Relaxed structures: Cmcm Hf3AlN(001) on Fm-3m TiC(100)

3 cells of Hf3AlN(001) on 6 of TiC(100), with [110] along [011]; the film is strained by +3.9% and −3.5% in the plane and +0.3% along its normal. The learned potential PET-MAD placed the film on the substrate, for up to three pairs of terminations. DFT then relaxed up to 6 Å on each side of the interface, with the rest of the substrate held and the rest of the film rigid, and the same atoms of each slab alone.

The interface (9 Al, 36 C, 27 Hf, 9 N and 36 Ti atoms), relaxed in r2SCAN+rVV10:
117
Lattice="-6.1178 0 0 -3.0589 -9.1767 0 0 0 38.4" pbc="T T F"
C -6.119 -6.118 6.964
C -3.06 -6.118 6.964
C -6.119 -3.059 6.964
C -3.06 -3.059 6.964
C -3.06 0 6.964
C -0.001 0 6.964
Ti -7.649 -7.647 7.064
Ti -4.59 -7.647 7.064
Ti -4.59 -4.588 7.064
Ti -1.531 -4.588 7.064
Ti -4.59 -1.529 7.064
Ti -1.531 -1.529 7.064
C -7.649 -7.648 9.137
C -4.59 -7.648 9.137
C -4.59 -4.589 9.137
C -1.531 -4.589 9.137
C -4.59 -1.53 9.137
C -1.531 -1.53 9.137
Ti -6.119 -9.175 9.154
Ti -3.06 -9.175 9.154
Ti -6.119 -6.116 9.154
Ti -3.06 -6.116 9.154
Ti -6.119 -3.057 9.154
Ti -3.06 -3.057 9.154
Ti -7.648 -7.645 11.298
Ti -4.589 -7.645 11.298
C -6.118 -6.119 11.29
C -3.059 -6.119 11.29
Ti -4.589 -4.586 11.298
Ti -1.531 -4.586 11.298
C -6.118 -3.06 11.29
C -3.059 -3.06 11.29
Ti -4.589 -1.527 11.298
Ti -1.53 -1.527 11.298
C -3.059 -0.001 11.29
C 0 -0.001 11.29
Ti -9.168 -9.162 13.437
Ti -6.132 -9.166 13.434
Ti -6.1 -3.075 13.447
Ti -3.066 -3.076 13.431
C -7.652 -7.652 13.47
C -4.591 -7.644 13.462
Ti -6.119 -6.116 13.465
Ti -3.062 -6.115 13.455
C -7.643 -4.589 13.468
C -4.588 -4.582 13.465
C -4.588 -1.53 13.461
C -1.525 -1.53 13.475
Ti -1.515 -1.531 15.473
Ti -7.666 -7.619 15.594
Ti -4.602 -7.647 15.601
C -6.129 -6.113 15.644
C -3.061 -6.124 15.638
Ti -7.614 -4.579 15.612
Ti -4.596 -4.607 15.606
C -3.03 -3.063 15.617
Ti -4.6 -1.541 15.594
C -3.061 -0.013 15.607
C -6.115 -3.038 15.674
C -0.018 -0.013 15.665
Ti -6.181 -9.154 17.599
Ti -3.02 -3.128 17.621
Ti -3.05 -9.15 17.745
Ti -3.069 -6.15 17.694
C -4.658 -7.662 17.815
Ti -6.173 -6.12 17.77
C -4.553 -4.586 17.786
Ti -5.969 -3.067 17.828
C -4.534 -1.529 17.843
C -7.699 -7.662 17.864
C -7.598 -4.516 17.911
C -1.614 -1.29 18.798
Hf -5.173 -8.036 19.957
Hf -4.419 -4.895 19.974
Hf -3.486 -1.837 19.97
N -6.238 -6.1 20.189
Hf -7.411 -4.231 20.178
Hf -8.137 -7.289 20.315
N -5.469 -3.059 20.287
N -7.298 -9.171 20.463
Hf -6.329 -1.134 20.598
Al -2.991 -5.324 22.417
Al -3.992 -8.264 22.482
Hf -5.934 -6.196 22.48
Hf -4.946 -3.194 22.508
Al -2.049 -2.376 22.453
Hf -3.739 -0.088 22.546
Hf -6.227 -1.103 24.322
Hf -8.239 -7.227 24.367
Hf -7.241 -4.184 24.391
N -6.327 -6.128 24.719
N -5.308 -3.069 24.719
N -4.288 -0.01 24.719
Hf -5.409 -8.071 25.074
Hf -4.389 -5.013 25.074
Hf -3.369 -1.954 25.074
Hf -7.78 -9.079 26.93
Al -3.465 -6.943 26.918
Hf -6.76 -6.02 26.93
Al -2.445 -3.884 26.918
Hf -5.74 -2.961 26.93
Al -1.426 -0.826 26.918
Hf -5.396 -8.078 28.783
Hf -4.377 -5.019 28.783
Hf -3.357 -1.96 28.783
N -6.308 -6.128 29.108
N -5.288 -3.069 29.108
N -4.269 -0.011 29.108
Hf -8.265 -7.235 29.493
Hf -7.245 -4.176 29.493
Hf -6.226 -1.117 29.493
Hf -5.848 -6.221 31.247
Hf -4.829 -3.162 31.247
Hf -3.809 -0.103 31.247
Al -4.008 -8.41 31.46
Al -2.989 -5.351 31.46
Al -1.969 -2.292 31.46

The strained slab of Cmcm Hf3AlN(001) alone (9 Al, 27 Hf and 9 N atoms), relaxed in r2SCAN+rVV10:
45
Lattice="-6.1178 0 0 -3.0589 -9.1767 0 0 0 25.6" pbc="T T F"
Hf -5.345 -8.129 7.093
Hf -4.325 -5.07 7.093
Hf -3.306 -2.011 7.093
N -6.247 -6.166 7.239
N -5.228 -3.107 7.239
N -4.208 -0.048 7.24
Hf -8.156 -7.263 7.679
Hf -7.136 -4.204 7.679
Hf -6.117 -1.145 7.679
Al -3.984 -8.391 9.545
Al -2.964 -5.332 9.544
Al -1.944 -2.273 9.545
Hf -5.799 -6.252 9.56
Hf -4.779 -3.193 9.56
Hf -3.76 -0.134 9.56
Hf -8.212 -7.249 11.421
Hf -7.192 -4.19 11.421
Hf -6.172 -1.131 11.421
N -6.277 -6.145 11.773
N -5.257 -3.086 11.773
N -4.237 -0.027 11.773
Hf -5.358 -8.089 12.129
Hf -4.339 -5.03 12.129
Hf -3.319 -1.971 12.129
Hf -7.729 -9.096 13.985
Al -3.415 -6.961 13.972
Hf -6.709 -6.037 13.985
Al -2.395 -3.902 13.972
Hf -5.69 -2.978 13.985
Al -1.375 -0.843 13.972
Hf -5.346 -8.095 15.837
Hf -4.326 -5.036 15.837
Hf -3.307 -1.977 15.837
N -6.258 -6.146 16.163
N -5.238 -3.087 16.163
N -4.218 -0.028 16.163
Hf -8.214 -7.252 16.548
Hf -7.195 -4.193 16.548
Hf -6.175 -1.134 16.548
Hf -5.798 -6.238 18.302
Hf -4.778 -3.18 18.302
Hf -3.758 -0.121 18.302
Al -3.958 -8.427 18.514
Al -2.938 -5.368 18.514
Al -1.919 -2.309 18.514

The interface (9 Al, 36 C, 27 Hf, 9 N and 36 Ti atoms), relaxed in r2SCAN+rVV10:
117
Lattice="-6.1178 0 0 -3.0589 -9.1767 0 0 0 38.4" pbc="T T F"
C -6.119 -6.118 7.004
C -3.06 -6.118 7.004
C -6.119 -3.059 7.004
C -3.06 -3.059 7.004
C -3.06 0 7.004
C -0.001 0 7.004
Ti -7.649 -7.647 7.105
Ti -4.59 -7.647 7.105
Ti -4.59 -4.588 7.105
Ti -1.531 -4.588 7.105
Ti -4.59 -1.529 7.105
Ti -1.531 -1.529 7.105
Ti -6.119 -9.175 9.194
Ti -3.06 -9.175 9.194
C -7.649 -7.648 9.178
C -4.59 -7.648 9.178
Ti -6.119 -6.116 9.194
Ti -3.06 -6.116 9.194
C -4.59 -4.589 9.178
C -1.531 -4.589 9.178
Ti -6.119 -3.057 9.194
Ti -3.06 -3.057 9.194
C -4.59 -1.53 9.178
C -1.531 -1.53 9.178
Ti -7.648 -7.645 11.338
Ti -4.589 -7.645 11.338
C -6.118 -6.119 11.331
C -3.059 -6.119 11.331
Ti -4.589 -4.586 11.338
Ti -1.531 -4.586 11.338
C -6.118 -3.06 11.331
C -3.059 -3.06 11.331
Ti -4.589 -1.527 11.338
Ti -1.53 -1.527 11.338
C -3.059 -0.001 11.331
C 0 -0.001 11.331
Ti -9.173 -9.173 13.484
Ti -6.118 -9.176 13.48
C -7.65 -7.649 13.503
C -4.591 -7.647 13.502
Ti -6.115 -6.116 13.49
Ti -3.062 -6.115 13.481
C -7.643 -4.585 13.503
C -4.587 -4.585 13.502
Ti -6.11 -3.061 13.49
Ti -3.059 -3.06 13.48
C -4.586 -1.528 13.507
C -1.526 -1.527 13.518
Ti -7.655 -7.636 15.617
Ti -4.594 -7.646 15.629
Ti -7.624 -4.58 15.626
Ti -4.593 -4.593 15.627
Ti -4.589 -1.539 15.634
Ti -1.51 -1.527 15.606
C -6.12 -6.112 15.677
C -3.059 -6.121 15.654
C -3.04 -3.062 15.657
C -6.107 -3.047 15.702
C -3.059 -0.003 15.663
C -0.003 -0.009 15.685
Ti -9.162 -9.152 17.747
Ti -6.144 -9.161 17.674
Ti -3.062 -6.123 17.68
Ti -3.013 -3.107 17.674
Ti -6.138 -6.114 17.758
Ti -6.059 -3.061 17.804
C -4.632 -7.663 17.891
C -7.674 -7.625 17.855
C -7.615 -4.573 17.86
C -4.57 -4.602 17.884
C -4.535 -1.53 17.941
C -1.538 -1.512 18.144
Al -8.164 -7.366 19.854
Al -1.481 -4.252 19.912
Hf -3.55 -1.791 20.041
Hf -5.015 -8.024 20.117
Hf -4.351 -4.935 20.087
Al -0.518 -1.29 20.07
Hf -7.707 -9.076 21.991
Hf -6.624 -6.043 21.957
Hf -5.664 -3.004 22.002
N -5.728 -7.989 22.343
N -4.692 -4.917 22.344
N -3.718 -1.845 22.341
Hf -3.784 -6.862 22.611
Hf -2.787 -3.788 22.56
Hf -1.789 -0.75 22.623
Al -9.028 -8.792 24.519
Hf -6.211 -7.861 24.525
Al -7.998 -5.708 24.497
Hf -5.169 -4.816 24.522
Al -6.993 -2.68 24.512
Hf -4.171 -1.754 24.526
Hf -3.814 -6.863 26.387
Hf -2.794 -3.804 26.387
Hf -1.775 -0.745 26.387
N -5.752 -7.976 26.739
N -4.732 -4.917 26.739
N -3.712 -1.858 26.739
Hf -7.69 -9.084 27.07
Hf -6.67 -6.025 27.07
Hf -5.651 -2.966 27.07
Hf -5.336 -8.078 28.954
Al -2.457 -7.163 28.963
Hf -4.317 -5.019 28.954
Al -1.437 -4.104 28.963
Hf -3.297 -1.961 28.954
Al -0.418 -1.046 28.963
Hf -7.664 -9.106 30.861
Hf -6.644 -6.047 30.861
Hf -5.625 -2.988 30.861
N -5.712 -7.998 31.3
N -4.692 -4.939 31.3
N -3.672 -1.88 31.3
Hf -3.801 -6.89 31.426
Hf -2.781 -3.831 31.426
Hf -1.762 -0.772 31.426

The strained slab of Cmcm Hf3AlN(001) alone (9 Al, 27 Hf and 9 N atoms), relaxed in r2SCAN+rVV10:
45
Lattice="-6.1178 0 0 -3.0589 -9.1767 0 0 0 25.6" pbc="T T F"
Al -2.467 -7.178 7.096
Al -1.447 -4.119 7.096
Al -0.428 -1.06 7.096
Hf -5.282 -8.054 7.3
Hf -4.262 -4.995 7.3
Hf -3.243 -1.937 7.3
Hf -7.691 -9.072 9.032
Hf -6.672 -6.014 9.032
Hf -5.652 -2.955 9.032
N -5.727 -7.966 9.426
N -4.707 -4.907 9.426
N -3.687 -1.848 9.426
Hf -3.797 -6.858 9.776
Hf -2.777 -3.799 9.776
Hf -1.758 -0.74 9.776
Al -8.992 -8.784 11.617
Hf -6.195 -7.859 11.616
Al -7.973 -5.725 11.617
Hf -5.175 -4.8 11.616
Al -6.953 -2.666 11.617
Hf -4.155 -1.741 11.616
Hf -3.79 -6.853 13.48
Hf -2.77 -3.794 13.48
Hf -1.75 -0.735 13.48
N -5.728 -7.966 13.832
N -4.708 -4.907 13.832
N -3.688 -1.849 13.832
Hf -7.666 -9.074 14.162
Hf -6.646 -6.015 14.162
Hf -5.627 -2.956 14.162
Hf -5.312 -8.069 16.047
Hf -4.293 -5.01 16.047
Hf -3.273 -1.951 16.047
Al -2.433 -7.154 16.056
Al -1.413 -4.095 16.056
Al -0.394 -1.036 16.056
Hf -7.64 -9.096 17.954
Hf -6.62 -6.037 17.954
Hf -5.601 -2.978 17.954
N -5.688 -7.988 18.392
N -4.668 -4.929 18.392
N -3.648 -1.87 18.392
Hf -3.777 -6.88 18.519
Hf -2.757 -3.821 18.519
Hf -1.738 -0.762 18.519
